Relaxed structures from a DFT study of an N vacancy near the interface of pseudomorphic Al0.25Ga0.75N on GaN(0001)

They can include metastable forms and reference structures, such as a clean host or a free molecule. Learned potentials proposed many of the starting structures, and made any amorphous part.

A periodic cell (Al20Ga140N159, charge +3), relaxed in HSE06:
319
Lattice="12.7344 0 0 0 11.0283 0 0 0 25.7721" pbc="T T T"
N 3.187 1.835 0.653
N 6.365 1.843 0.707
N 9.558 1.845 0.673
N 12.73 1.841 0.698
N 1.59 4.592 0.701
N 4.78 4.591 0.699
N 7.957 4.598 0.712
N 11.143 4.593 0.698
N 0 7.352 0.658
N 3.183 7.353 0.702
N 6.366 7.356 0.655
N 9.55 7.359 0.7
N 1.593 10.109 0.703
N 4.771 10.107 0.711
N 7.96 10.105 0.707
N 11.142 10.109 0.712
Ga 7.968 0.925 1.341
Ga 3.178 3.671 1.349
Ga 1.586 6.434 1.346
Ga 1.597 0.915 1.352
Ga 4.739 0.9 1.379
Ga 11.17 0.9 1.384
Ga 0.006 3.679 1.363
Ga 6.369 3.713 1.391
Ga 9.549 3.711 1.385
Ga 4.77 6.438 1.352
Ga 7.952 6.448 1.355
Ga 11.157 6.441 1.354
Ga 0.011 9.177 1.352
Ga 3.171 9.181 1.364
Ga 6.332 9.171 1.379
Ga 9.585 9.178 1.391
N 1.593 0.921 3.291
N 4.774 0.92 3.301
N 7.96 0.92 3.269
N 11.141 0.919 3.304
N 3.184 3.673 3.289
N 6.368 3.676 3.309
N 9.55 3.676 3.304
N 12.733 3.676 3.298
N 1.589 6.434 3.289
N 4.778 6.434 3.291
N 7.956 6.436 3.293
N 11.142 6.434 3.292
N -0.001 9.188 3.292
N 3.183 9.19 3.3
N 6.366 9.189 3.301
N 9.55 9.191 3.309
Ga 1.593 4.598 3.946
Ga 3.18 7.35 3.947
Ga 1.59 10.109 3.949
Ga 0.005 1.842 3.955
Ga 3.178 1.842 3.956
Ga 6.367 1.837 3.953
Ga 9.55 1.838 3.956
Ga 4.768 4.598 3.953
Ga 7.959 4.602 3.961
Ga 11.148 4.599 3.955
Ga 6.365 7.347 3.958
Ga 9.551 7.347 3.956
Ga 0.002 7.352 3.951
Ga 4.769 10.106 3.959
Ga 7.957 10.111 3.953
Ga 11.149 10.106 3.96
N -0.001 1.838 5.893
N 3.183 1.838 5.894
N 6.369 1.837 5.889
N 9.548 1.837 5.891
N 1.592 4.595 5.888
N 4.775 4.595 5.892
N 7.958 4.596 5.896
N 11.142 4.595 5.893
N -0.001 7.352 5.891
N 3.183 7.352 5.889
N 6.367 7.352 5.895
N 9.55 7.352 5.894
N 1.591 10.11 5.891
N 4.775 10.11 5.895
N 7.958 10.112 5.889
N 11.142 10.109 5.896
Ga 1.591 0.918 6.541
Ga 4.775 0.919 6.541
Ga 7.958 0.919 6.545
Ga 11.142 0.919 6.542
Ga 0.001 3.677 6.541
Ga 3.182 3.677 6.54
Ga 6.365 3.676 6.542
Ga 9.551 3.676 6.542
Ga 1.591 6.433 6.537
Ga 4.773 6.433 6.541
Ga 7.958 6.434 6.545
Ga 11.143 6.434 6.541
Ga 0.001 9.189 6.541
Ga 3.181 9.189 6.54
Ga 6.366 9.191 6.542
Ga 9.55 9.191 6.543
N 1.591 0.919 8.486
N 4.776 0.919 8.486
N 7.958 0.919 8.488
N 11.141 0.919 8.486
N 3.183 3.676 8.485
N 6.366 3.675 8.489
N 9.549 3.675 8.487
N 12.733 3.676 8.488
N 1.591 6.433 8.483
N 4.774 6.433 8.486
N 7.958 6.433 8.489
N 11.141 6.433 8.486
N 3.183 9.19 8.488
N 6.367 9.191 8.487
N 9.549 9.191 8.489
N 12.733 9.191 8.486
Ga -0.001 1.837 9.127
Ga 3.183 1.838 9.124
Ga 6.366 1.837 9.13
Ga 9.55 1.838 9.127
Ga 1.592 4.596 9.125
Ga 4.773 4.596 9.127
Ga 7.959 4.595 9.129
Ga 11.14 4.596 9.127
Ga 0 7.352 9.123
Ga 3.182 7.35 9.125
Ga 6.366 7.353 9.125
Ga 9.55 7.351 9.128
Ga 1.59 10.11 9.126
Ga 4.776 10.11 9.127
Ga 7.957 10.11 9.13
Ga 11.143 10.11 9.127
N 3.183 1.837 11.075
N 6.367 1.835 11.084
N 9.549 1.837 11.078
N 12.732 1.835 11.08
N 1.593 4.596 11.078
N 4.773 4.596 11.08
N 7.96 4.595 11.082
N 11.138 4.596 11.08
N 3.182 7.349 11.078
N -0.001 7.352 11.073
N 6.366 7.353 11.076
N 9.55 7.351 11.081
N 1.588 10.11 11.078
N 4.777 10.111 11.082
N 7.955 10.112 11.084
N 11.143 10.111 11.082
Ga 1.592 0.919 11.711
Ga 4.772 0.92 11.715
Ga 7.96 0.92 11.718
Ga 11.139 0.92 11.715
Ga -0.001 3.676 11.7
Ga 3.182 3.674 11.711
Ga 6.365 3.675 11.704
Ga 9.55 3.673 11.716
Ga 1.589 6.434 11.711
Ga 4.775 6.434 11.711
Ga 7.956 6.434 11.712
Ga 11.144 6.434 11.711
Ga -0.001 9.187 11.711
Ga 3.182 9.189 11.7
Ga 6.366 9.188 11.715
Ga 9.549 9.19 11.704
N 1.62 0.936 13.674
N 4.745 0.937 13.681
N 7.987 0.936 13.688
N 11.11 0.937 13.681
N 3.181 3.642 13.674
N 9.55 3.639 13.682
N -0.001 3.676 13.65
N 6.365 3.674 13.659
N 7.928 6.45 13.675
N 1.56 6.45 13.674
N 4.803 6.45 13.674
N 11.171 6.45 13.675
N -0.001 9.155 13.674
N 3.181 9.189 13.65
N 6.367 9.156 13.682
N 9.547 9.191 13.659
Ga 0.001 1.841 14.277
Al 3.18 1.839 14.264
Ga 6.366 1.839 14.286
Al 9.55 1.838 14.275
Ga 1.589 4.595 14.278
Ga 4.772 4.595 14.277
Ga 7.957 4.596 14.277
Ga 11.146 4.595 14.277
Al 6.365 7.349 14.265
Al 0 7.352 14.266
Ga 3.181 7.353 14.278
Ga 9.55 7.351 14.277
Ga 1.591 10.108 14.278
Ga 4.769 10.106 14.276
Ga 7.959 10.108 14.286
Ga 11.143 10.107 14.277
N 3.179 1.839 16.167
N 9.546 1.836 16.191
N 0.001 1.874 16.242
N 1.56 4.577 16.243
N 4.801 4.578 16.243
N 7.928 4.58 16.244
N 11.174 4.579 16.243
N 6.364 7.348 16.169
N 0 7.352 16.168
N 3.181 7.386 16.243
N 9.55 7.383 16.244
N 1.62 10.092 16.243
N 4.739 10.089 16.243
N 11.114 10.09 16.243
N 6.367 1.871 16.268
N 7.987 10.094 16.269
Ga 1.596 0.921 16.828
Ga 4.753 0.917 16.817
Ga 7.965 0.923 16.835
Ga 11.147 0.917 16.82
Al 0.001 3.677 16.827
Ga 3.179 3.669 16.828
Al 6.363 3.688 16.819
Ga 9.552 3.681 16.821
Ga 1.583 6.436 16.829
Ga 4.775 6.436 16.828
Ga 7.951 6.439 16.828
Ga 11.152 6.437 16.828
Ga 0.002 9.18 16.828
Al 3.177 9.187 16.826
Ga 6.353 9.174 16.817
Al 9.56 9.183 16.819
N 0.001 3.675 18.731
N 6.362 3.695 18.726
N 3.179 9.189 18.73
N 9.564 9.177 18.726
N 1.621 0.934 18.799
N 4.723 0.93 18.793
N 11.123 0.932 18.794
N 3.18 3.637 18.8
N 9.554 3.655 18.795
N 1.557 6.451 18.799
N 4.8 6.451 18.8
N 7.925 6.453 18.803
N 11.178 6.453 18.8
N 6.35 9.139 18.794
N -0.001 9.152 18.799
N 7.988 0.936 18.89
Ga 6.305 1.877 19.318
Al 9.601 1.868 19.338
Ga 7.962 10.037 19.319
Ga 0.01 1.848 19.382
Al 3.168 1.841 19.384
Ga 1.584 4.595 19.386
Ga 4.765 4.6 19.384
Ga 7.954 4.598 19.382
Ga 11.16 4.599 19.383
Al 6.358 7.338 19.386
Ga 9.556 7.345 19.385
Al 0.004 7.354 19.387
Ga 3.175 7.359 19.385
Ga 1.595 10.103 19.385
Ga 4.755 10.098 19.38
Ga 11.146 10.102 19.383
N 3.181 1.838 21.287
N 9.576 1.854 21.278
N 6.365 7.347 21.29
N 0.001 7.356 21.286
Ga 7.955 0.917 21.387
N 6.344 1.883 21.352
N 12.733 1.876 21.358
N 1.559 4.577 21.359
N 4.806 4.573 21.359
N 7.927 4.573 21.363
N 11.176 4.578 21.359
N 3.18 7.39 21.356
N 9.548 7.389 21.361
N 1.622 10.089 21.356
N 4.742 10.089 21.36
N 7.985 10.067 21.353
N 11.107 10.093 21.362
Ga 1.596 0.915 21.935
Ga 4.747 0.912 21.93
Ga 11.153 0.915 21.936
Al 0.004 3.678 21.948
Ga 3.176 3.669 21.946
Al 6.364 3.689 21.939
Ga 9.555 3.689 21.936
Ga 1.583 6.437 21.95
Ga 4.769 6.436 21.936
Ga 7.951 6.438 21.948
Ga 11.158 6.442 21.934
Ga 6.346 9.169 21.931
Al 9.562 9.184 21.939
Ga 0.004 9.179 21.951
Al 3.174 9.185 21.953
N 6.372 3.688 23.85
N 9.561 9.191 23.85
N 1.625 0.921 23.902
N 4.718 0.925 23.907
N 11.123 0.931 23.909
N 3.182 3.627 23.917
N 0.001 3.672 23.855
N 9.557 3.662 23.91
N 1.555 6.454 23.915
N 4.789 6.454 23.904
N 7.922 6.451 23.921
N 11.192 6.468 23.903
N 6.343 9.13 23.908
N 3.184 9.192 23.855
N 12.729 9.157 23.916
Ga 0.065 1.847 24.527
Al 3.128 1.837 24.535
Ga 1.589 4.604 24.528
Ga 4.728 4.637 24.529
Ga 11.199 4.649 24.528
Al 6.334 7.298 24.536
Ga 9.577 7.303 24.53
Al 0.014 7.364 24.536
Ga 3.166 7.363 24.527
Ga 1.594 10.096 24.529
Ga 4.747 10.092 24.55
Ga 11.158 10.102 24.549
Ga 7.958 4.603 24.55
Ga 6.006 2.048 24.659
Al 9.944 2.068 24.688
Ga 7.958 9.691 24.659

A periodic cell (Al20Ga140N159, charge +2, net moment 1 μB), relaxed in HSE06:
319
Lattice="12.7344 0 0 0 11.0283 0 0 0 25.7721" pbc="T T T"
N -0.001 1.841 0.704
N 3.187 1.837 0.659
N 6.37 1.839 0.704
N 9.555 1.842 0.67
N 1.591 4.593 0.704
N 4.78 4.592 0.703
N 7.958 4.597 0.71
N 11.144 4.595 0.704
N 0 7.352 0.66
N 3.184 7.353 0.704
N 6.367 7.355 0.659
N 9.55 7.358 0.704
N 1.593 10.109 0.705
N 4.772 10.107 0.708
N 7.96 10.112 0.704
N 11.142 10.109 0.71
Ga 1.598 0.918 1.346
Ga 7.966 0.924 1.343
Ga 3.181 3.671 1.344
Ga 1.587 6.435 1.342
Ga 4.774 6.437 1.345
Ga 7.953 6.444 1.348
Ga 11.153 6.441 1.347
Ga 0.007 9.18 1.345
Ga 4.752 0.909 1.358
Ga 11.161 0.909 1.365
Ga 0.004 3.679 1.358
Ga 6.368 3.697 1.37
Ga 9.551 3.698 1.365
Ga 3.175 9.184 1.357
Ga 6.346 9.176 1.359
Ga 9.57 9.184 1.371
N 1.594 0.921 3.291
N 4.775 0.92 3.293
N 7.961 0.921 3.279
N 11.141 0.92 3.297
N -0.001 3.676 3.299
N 3.184 3.674 3.29
N 6.368 3.675 3.301
N 9.55 3.675 3.297
N 1.59 6.434 3.289
N 4.778 6.434 3.29
N 7.957 6.435 3.292
N 11.143 6.435 3.291
N -0.001 9.189 3.291
N 3.184 9.191 3.299
N 6.368 9.189 3.293
N 9.55 9.192 3.301
Ga 0.004 1.84 3.945
Ga 3.181 1.841 3.946
Ga 6.367 1.837 3.944
Ga 9.551 1.839 3.948
Ga 1.593 4.597 3.94
Ga 4.771 4.597 3.943
Ga 7.959 4.599 3.948
Ga 11.146 4.598 3.945
Ga 9.551 7.349 3.945
Ga 0.002 7.352 3.944
Ga 3.182 7.351 3.94
Ga 6.366 7.35 3.947
Ga 1.591 10.11 3.942
Ga 4.773 10.108 3.946
Ga 7.958 10.111 3.944
Ga 11.147 10.108 3.947
N 0 1.838 5.889
N 3.184 1.838 5.89
N 6.368 1.837 5.887
N 9.549 1.838 5.889
N 1.592 4.595 5.887
N 4.775 4.595 5.888
N 7.959 4.596 5.89
N 11.142 4.596 5.889
N -0.001 7.352 5.889
N 3.184 7.352 5.887
N 6.367 7.353 5.89
N 9.55 7.353 5.889
N 1.591 10.11 5.888
N 4.776 10.11 5.889
N 7.958 10.111 5.887
N 11.142 10.11 5.89
Ga 1.591 0.918 6.533
Ga 4.775 0.919 6.534
Ga 7.958 0.919 6.536
Ga 11.143 0.919 6.534
Ga 0.001 3.677 6.534
Ga 3.183 3.677 6.533
Ga 6.366 3.676 6.534
Ga 9.551 3.677 6.534
Ga 1.592 6.433 6.532
Ga 4.774 6.433 6.533
Ga 7.959 6.434 6.535
Ga 11.142 6.434 6.534
Ga 0 9.19 6.533
Ga 3.182 9.19 6.533
Ga 6.367 9.191 6.534
Ga 9.55 9.191 6.535
N 1.591 0.919 8.482
N 4.775 0.919 8.482
N 7.958 0.919 8.484
N 11.141 0.919 8.483
N -0.001 3.676 8.485
N 3.183 3.676 8.482
N 6.366 3.676 8.485
N 9.55 3.676 8.483
N 1.591 6.433 8.481
N 4.775 6.433 8.482
N 7.958 6.433 8.483
N 11.141 6.433 8.482
N -0.001 9.191 8.482
N 3.183 9.19 8.484
N 6.367 9.191 8.483
N 9.549 9.191 8.485
Ga -0.001 1.837 9.122
Ga 3.183 1.838 9.119
Ga 6.366 1.837 9.124
Ga 9.55 1.838 9.121
Ga 1.592 4.596 9.121
Ga 4.773 4.596 9.122
Ga 7.959 4.595 9.123
Ga 11.141 4.596 9.122
Ga -0.001 7.352 9.119
Ga 3.183 7.351 9.121
Ga 6.366 7.352 9.12
Ga 9.55 7.351 9.123
Ga 1.59 10.11 9.121
Ga 4.776 10.11 9.122
Ga 7.957 10.11 9.124
Ga 11.143 10.11 9.123
N 3.183 1.838 11.072
N 6.367 1.835 11.079
N 9.549 1.838 11.074
N 12.733 1.835 11.077
N 1.593 4.596 11.076
N 4.772 4.596 11.077
N 7.96 4.596 11.078
N 11.139 4.596 11.077
N 3.183 7.349 11.075
N 9.55 7.35 11.078
N -0.001 7.352 11.071
N 6.366 7.353 11.072
N 1.588 10.11 11.076
N 4.777 10.111 11.078
N 7.955 10.111 11.079
N 11.143 10.111 11.078
Ga 1.592 0.92 11.711
Ga 4.772 0.92 11.713
Ga 7.96 0.92 11.714
Ga 11.139 0.92 11.713
Ga -0.001 3.676 11.7
Ga 3.182 3.674 11.711
Ga 6.366 3.676 11.702
Ga 9.55 3.674 11.713
Ga 1.589 6.434 11.711
Ga 4.776 6.434 11.711
Ga 7.956 6.434 11.711
Ga 11.144 6.434 11.711
Ga -0.001 9.188 11.711
Ga 3.182 9.19 11.699
Ga 6.366 9.188 11.713
Ga 9.549 9.19 11.702
N 12.733 3.676 13.65
N 3.181 9.19 13.65
N 1.62 0.936 13.674
N 4.744 0.936 13.677
N 7.987 0.936 13.68
N 11.11 0.936 13.677
N 3.182 3.641 13.674
N 9.549 3.64 13.678
N 6.365 3.675 13.654
N 1.56 6.45 13.673
N 7.927 6.45 13.675
N 4.803 6.45 13.674
N 11.171 6.45 13.674
N 6.366 9.155 13.678
N 9.548 9.19 13.654
N 12.732 9.155 13.674
Ga -0.001 1.84 14.281
Al 3.18 1.839 14.268
Ga 6.365 1.839 14.285
Al 9.55 1.838 14.273
Ga 1.589 4.594 14.282
Ga 4.773 4.595 14.281
Ga 7.956 4.594 14.282
Ga 11.144 4.595 14.282
Al -0.001 7.352 14.269
Ga 3.181 7.353 14.281
Al 6.365 7.35 14.269
Ga 9.55 7.352 14.281
Ga 1.591 10.108 14.281
Ga 4.771 10.107 14.28
Ga 7.959 10.108 14.285
Ga 11.141 10.108 14.281
N 3.18 1.838 16.169
N 9.548 1.837 16.18
N -0.001 1.873 16.245
N 1.56 4.577 16.244
N 4.802 4.577 16.244
N 7.927 4.578 16.247
N 11.172 4.578 16.245
N 6.365 7.349 16.17
N 3.181 7.386 16.244
N 9.55 7.385 16.245
N 12.733 7.352 16.169
N 1.62 10.091 16.244
N 4.741 10.09 16.245
N 11.112 10.091 16.246
N 6.366 1.872 16.256
N 7.987 10.092 16.256
Ga 1.596 0.921 16.835
Ga 4.759 0.92 16.828
Ga 7.964 0.923 16.835
Ga 11.14 0.92 16.832
Al -0.001 3.676 16.833
Ga 3.18 3.668 16.835
Al 6.364 3.682 16.828
Ga 9.551 3.674 16.832
Ga 1.583 6.436 16.836
Ga 4.777 6.436 16.835
Ga 7.951 6.438 16.835
Ga 11.15 6.437 16.835
Ga 0 9.18 16.835
Al 3.178 9.188 16.832
Ga 6.359 9.177 16.828
Al 9.554 9.186 16.828
N -0.001 3.676 18.734
N 6.363 3.683 18.733
N 3.179 9.188 18.732
N 9.555 9.184 18.733
N 1.621 0.936 18.802
N 4.733 0.934 18.8
N 7.988 0.937 18.835
N 11.113 0.935 18.803
N 3.181 3.638 18.802
N 9.551 3.644 18.804
N 1.557 6.451 18.801
N 4.803 6.451 18.802
N 7.925 6.451 18.804
N 11.174 6.452 18.803
N 6.358 9.146 18.801
N 12.732 9.152 18.802
Ga 0.004 1.847 19.391
Al 3.174 1.84 19.392
Al 9.57 1.849 19.366
Ga 6.338 1.858 19.35
Ga 1.584 4.593 19.394
Ga 4.771 4.595 19.393
Ga 7.952 4.595 19.391
Ga 11.154 4.595 19.392
Al 6.361 7.344 19.393
Al 0.001 7.352 19.394
Ga 3.178 7.358 19.393
Ga 9.552 7.352 19.393
Ga 1.595 10.104 19.393
Ga 4.759 10.1 19.388
Ga 7.961 10.075 19.35
Ga 11.141 10.103 19.391
N 3.18 1.838 21.291
N 9.558 1.844 21.298
N 6.365 7.348 21.293
N -0.001 7.353 21.291
N 6.351 1.877 21.363
N 12.731 1.876 21.362
N 1.558 4.576 21.362
N 4.807 4.572 21.363
N 7.926 4.574 21.364
N 11.173 4.576 21.363
N 3.181 7.388 21.36
N 9.547 7.391 21.364
N 1.621 10.089 21.36
N 4.739 10.088 21.361
N 7.984 10.076 21.364
N 11.107 10.091 21.363
Ga 7.952 0.916 21.657
Ga 4.746 0.912 21.945
Ga 11.151 0.914 21.949
Ga 9.552 3.687 21.949
Ga 11.153 6.441 21.95
Ga 6.345 9.169 21.946
Ga 1.596 0.918 21.95
Al 0.002 3.678 21.958
Ga 3.178 3.668 21.956
Al 6.365 3.688 21.952
Ga 1.583 6.436 21.958
Ga 4.773 6.435 21.951
Ga 7.95 6.439 21.956
Ga 0.003 9.178 21.957
Al 3.175 9.184 21.959
Al 9.56 9.185 21.952
N 1.627 0.93 23.914
N 4.729 0.928 23.912
N 11.116 0.933 23.915
N 3.183 3.632 23.92
N 0 3.676 23.859
N 6.375 3.674 23.855
N 9.552 3.651 23.916
N 4.803 6.45 23.914
N 1.555 6.454 23.919
N 7.923 6.451 23.922
N 11.18 6.464 23.914
N 6.351 9.141 23.913
N 3.182 9.189 23.857
N 9.552 9.2 23.855
N 12.729 9.155 23.92
Al 3.156 1.841 24.539
Ga 0.039 1.85 24.532
Ga 1.589 4.6 24.529
Ga 4.752 4.611 24.531
Ga 7.956 4.601 24.543
Ga 11.178 4.625 24.532
Al 6.352 7.322 24.54
Ga 9.559 7.331 24.533
Al 0.007 7.358 24.537
Ga 3.174 7.357 24.528
Ga 1.594 10.101 24.53
Ga 4.752 10.095 24.541
Ga 11.151 10.102 24.542
Ga 6.188 1.935 24.59
Al 9.775 1.969 24.624
Ga 7.952 9.904 24.59

A periodic cell (Al20Ga140N159, charge +1), relaxed in HSE06:
319
Lattice="12.7344 0 0 0 11.0283 0 0 0 25.7721" pbc="T T T"
N 0.002 1.842 0.708
N 3.188 1.839 0.662
N 6.382 1.834 0.685
N 9.551 1.84 0.66
N 1.592 4.594 0.708
N 4.782 4.592 0.705
N 7.96 4.598 0.708
N 11.145 4.597 0.708
N 0.001 7.354 0.663
N 3.185 7.353 0.707
N 6.369 7.356 0.662
N 9.55 7.361 0.706
N 1.595 10.109 0.708
N 4.772 10.108 0.705
N 7.961 10.125 0.685
N 11.143 10.111 0.709
Ga 1.601 0.921 1.339
Ga 4.769 0.918 1.334
Ga 7.965 0.924 1.345
Ga 11.153 0.916 1.348
Ga 3.185 3.672 1.338
Ga 6.371 3.68 1.347
Ga 9.552 3.689 1.348
Ga 1.588 6.436 1.338
Ga 4.78 6.437 1.337
Ga 7.954 6.443 1.34
Ga 11.149 6.443 1.339
Ga 0.005 9.183 1.34
Ga 6.362 9.187 1.334
Ga 9.555 9.194 1.347
Ga 0.004 3.68 1.353
Ga 3.182 9.188 1.351
N 1.595 0.922 3.29
N 4.778 0.923 3.284
N 7.964 0.923 3.286
N 11.142 0.923 3.292
N 0.001 3.678 3.299
N 3.185 3.675 3.289
N 6.369 3.674 3.292
N 9.552 3.675 3.291
N 1.591 6.436 3.29
N 4.779 6.435 3.288
N 7.958 6.436 3.29
N 11.144 6.437 3.29
N 0 9.19 3.291
N 3.185 9.191 3.298
N 6.371 9.192 3.284
N 9.549 9.194 3.292
Ga 0.004 1.84 3.936
Ga 3.186 1.84 3.935
Ga 6.368 1.839 3.935
Ga 9.553 1.84 3.941
Ga 1.595 4.598 3.934
Ga 4.776 4.596 3.932
Ga 7.959 4.598 3.935
Ga 11.145 4.599 3.936
Ga 0.002 7.354 3.937
Ga 3.185 7.352 3.933
Ga 6.368 7.354 3.935
Ga 9.551 7.354 3.933
Ga 1.592 10.111 3.934
Ga 4.777 10.111 3.931
Ga 7.959 10.111 3.936
Ga 11.144 10.11 3.935
N 0.001 1.839 5.886
N 3.185 1.839 5.886
N 6.369 1.839 5.885
N 9.551 1.839 5.888
N 1.593 4.596 5.886
N 4.777 4.596 5.884
N 7.96 4.596 5.885
N 11.143 4.597 5.886
N 0 7.353 5.888
N 3.184 7.353 5.885
N 6.368 7.354 5.886
N 9.551 7.354 5.885
N 1.592 10.111 5.886
N 4.777 10.111 5.883
N 7.959 10.111 5.885
N 11.143 10.111 5.885
Ga 1.593 0.92 6.527
Ga 4.776 0.919 6.527
Ga 7.959 0.92 6.529
Ga 11.144 0.92 6.528
Ga 0.001 3.678 6.527
Ga 3.185 3.677 6.526
Ga 6.367 3.677 6.527
Ga 9.551 3.678 6.528
Ga 1.593 6.434 6.527
Ga 4.776 6.434 6.526
Ga 7.959 6.435 6.526
Ga 11.142 6.435 6.527
Ga 0.001 9.191 6.527
Ga 3.184 9.191 6.526
Ga 6.367 9.192 6.527
Ga 9.551 9.191 6.528
N 1.591 0.92 8.479
N 4.776 0.919 8.479
N 7.958 0.919 8.48
N 11.142 0.919 8.48
N -0.001 3.677 8.482
N 3.184 3.677 8.479
N 6.367 3.676 8.482
N 9.55 3.677 8.48
N 1.592 6.434 8.48
N 4.775 6.433 8.479
N 7.959 6.434 8.479
N 11.142 6.434 8.48
N -0.001 9.191 8.48
N 3.184 9.191 8.481
N 6.367 9.191 8.479
N 9.55 9.191 8.482
Ga 0 1.837 9.119
Ga 3.183 1.839 9.116
Ga 6.367 1.837 9.12
Ga 9.551 1.839 9.117
Ga 1.593 4.596 9.119
Ga 4.774 4.596 9.119
Ga 7.96 4.596 9.119
Ga 11.141 4.596 9.119
Ga 0 7.353 9.116
Ga 3.183 7.351 9.118
Ga 6.367 7.353 9.116
Ga 9.55 7.351 9.12
Ga 1.591 10.111 9.118
Ga 4.776 10.11 9.119
Ga 7.957 10.11 9.12
Ga 11.143 10.11 9.12
N 3.183 1.838 11.07
N 6.366 1.836 11.076
N 9.55 1.838 11.071
N 12.733 1.835 11.075
N 1.593 4.596 11.075
N 4.772 4.596 11.075
N 7.96 4.597 11.076
N 11.139 4.597 11.076
N 3.183 7.35 11.075
N 9.55 7.35 11.076
N -0.001 7.352 11.07
N 6.366 7.352 11.07
N 1.588 10.111 11.075
N 4.777 10.111 11.075
N 7.956 10.111 11.076
N 11.144 10.111 11.076
Ga 1.592 0.92 11.713
Ga 4.772 0.92 11.713
Ga 7.96 0.92 11.714
Ga 11.139 0.92 11.713
Ga 3.182 3.674 11.712
Ga 6.366 3.676 11.702
Ga 9.55 3.674 11.713
Ga 12.733 3.676 11.701
Ga 1.589 6.434 11.712
Ga 4.776 6.434 11.712
Ga 7.956 6.434 11.713
Ga 11.143 6.434 11.713
Ga 3.182 9.19 11.7
Ga 6.366 9.188 11.713
Ga 9.55 9.19 11.702
Ga 12.733 9.188 11.713
N 1.619 0.937 13.675
N 4.743 0.936 13.676
N 7.987 0.936 13.677
N 11.11 0.936 13.676
N 3.182 3.641 13.675
N 9.549 3.641 13.676
N 6.365 3.676 13.652
N 12.732 3.676 13.652
N 7.927 6.45 13.676
N 11.17 6.45 13.675
N 1.559 6.45 13.674
N 4.804 6.45 13.674
N 3.181 9.19 13.65
N 6.365 9.155 13.676
N 9.549 9.19 13.652
N 12.732 9.155 13.675
Al 3.181 1.838 14.274
Ga 6.365 1.84 14.288
Al 9.549 1.838 14.276
Ga 12.732 1.839 14.289
Ga 1.588 4.594 14.287
Ga 4.775 4.594 14.287
Ga 7.956 4.593 14.289
Ga 11.142 4.594 14.289
Ga 3.181 7.353 14.286
Al 6.365 7.352 14.274
Ga 9.549 7.354 14.288
Al 12.732 7.352 14.274
Ga 1.591 10.108 14.287
Ga 4.771 10.108 14.287
Ga 7.958 10.108 14.288
Ga 11.139 10.108 14.289
N 3.181 1.837 16.173
N 9.548 1.837 16.176
N 12.73 1.872 16.25
N 1.558 4.577 16.247
N 4.804 4.576 16.248
N 3.181 7.386 16.246
N 6.365 7.351 16.173
N 9.548 7.387 16.249
N 12.731 7.351 16.172
N 1.619 10.091 16.247
N 4.742 10.091 16.248
N 6.365 1.872 16.251
N 7.927 4.576 16.251
N 11.169 4.577 16.25
N 7.986 10.092 16.251
N 11.109 10.092 16.251
Ga 1.596 0.922 16.844
Ga 4.764 0.922 16.844
Ga 7.963 0.923 16.845
Ga 11.132 0.923 16.849
Ga 3.18 3.668 16.844
Al 6.364 3.676 16.843
Ga 9.549 3.666 16.849
Al 12.732 3.676 16.842
Ga 1.582 6.436 16.844
Ga 4.779 6.436 16.844
Ga 7.95 6.437 16.845
Ga 11.147 6.437 16.845
Al 3.18 9.188 16.84
Ga 6.364 9.181 16.844
Al 9.548 9.19 16.843
Ga 12.732 9.181 16.844
N 6.364 3.673 18.743
N 12.731 3.676 18.739
N 3.179 9.188 18.736
N 9.546 9.191 18.743
N 1.62 0.937 18.807
N 4.74 0.937 18.809
N 7.987 0.936 18.815
N 11.103 0.939 18.817
N 3.18 3.638 18.806
N 9.547 3.633 18.817
N 4.805 6.45 18.806
N 1.556 6.451 18.805
N 7.924 6.45 18.808
N 11.171 6.451 18.808
N 6.364 9.152 18.81
N 12.73 9.152 18.806
Al 3.178 1.838 19.402
Ga 6.362 1.843 19.397
Al 9.543 1.835 19.41
Ga 12.733 1.846 19.403
Ga 1.583 4.591 19.403
Ga 4.777 4.591 19.404
Ga 7.949 4.592 19.403
Ga 11.148 4.591 19.404
Al 6.363 7.349 19.402
Ga 3.18 7.357 19.403
Ga 9.548 7.358 19.404
Al 12.732 7.351 19.403
Ga 1.595 10.104 19.402
Ga 4.762 10.102 19.4
Ga 7.96 10.103 19.397
Ga 11.135 10.103 19.403
N 3.179 1.837 21.296
N 9.532 1.829 21.331
N 6.364 7.35 21.297
N 12.732 7.352 21.297
N 6.363 1.869 21.381
N 12.729 1.875 21.369
N 1.557 4.575 21.366
N 4.808 4.572 21.368
N 7.925 4.577 21.369
N 11.171 4.576 21.369
N 3.181 7.386 21.365
N 9.546 7.393 21.369
N 1.62 10.089 21.365
N 4.736 10.087 21.364
N 7.982 10.092 21.381
N 11.107 10.091 21.369
Ga 1.596 0.92 21.962
Ga 4.752 0.914 21.958
Ga 7.945 0.912 21.953
Ga 11.14 0.917 21.96
Al -0.001 3.677 21.967
Ga 3.18 3.667 21.964
Al 6.367 3.679 21.964
Ga 9.548 3.677 21.96
Ga 1.582 6.436 21.965
Ga 4.778 6.434 21.964
Ga 7.949 6.44 21.964
Ga 11.148 6.441 21.962
Ga 0 9.179 21.965
Al 3.176 9.185 21.965
Ga 6.351 9.174 21.959
Al 9.552 9.191 21.964
N 1.631 0.936 23.922
N 4.743 0.93 23.919
N 11.112 0.937 23.923
N 3.186 3.634 23.924
N 9.55 3.644 23.923
N -0.001 3.679 23.864
N 6.383 3.657 23.862
N 4.813 6.446 23.924
N 1.555 6.453 23.924
N 7.924 6.454 23.924
N 11.171 6.466 23.923
N 3.18 9.186 23.861
N 6.36 9.154 23.919
N 9.54 9.216 23.862
N 12.73 9.154 23.924
Al 3.182 1.841 24.539
Ga 6.346 1.835 24.519
Ga 0.025 1.851 24.532
Ga 1.592 4.596 24.53
Ga 4.776 4.589 24.53
Ga 7.953 4.6 24.536
Ga 11.164 4.616 24.532
Al 6.365 7.346 24.539
Al 0.002 7.357 24.538
Ga 3.182 7.353 24.529
Ga 9.545 7.361 24.531
Ga 1.596 10.104 24.53
Ga 4.758 10.099 24.531
Ga 7.944 10.093 24.52
Ga 11.143 10.104 24.537
Al 9.677 1.913 24.582
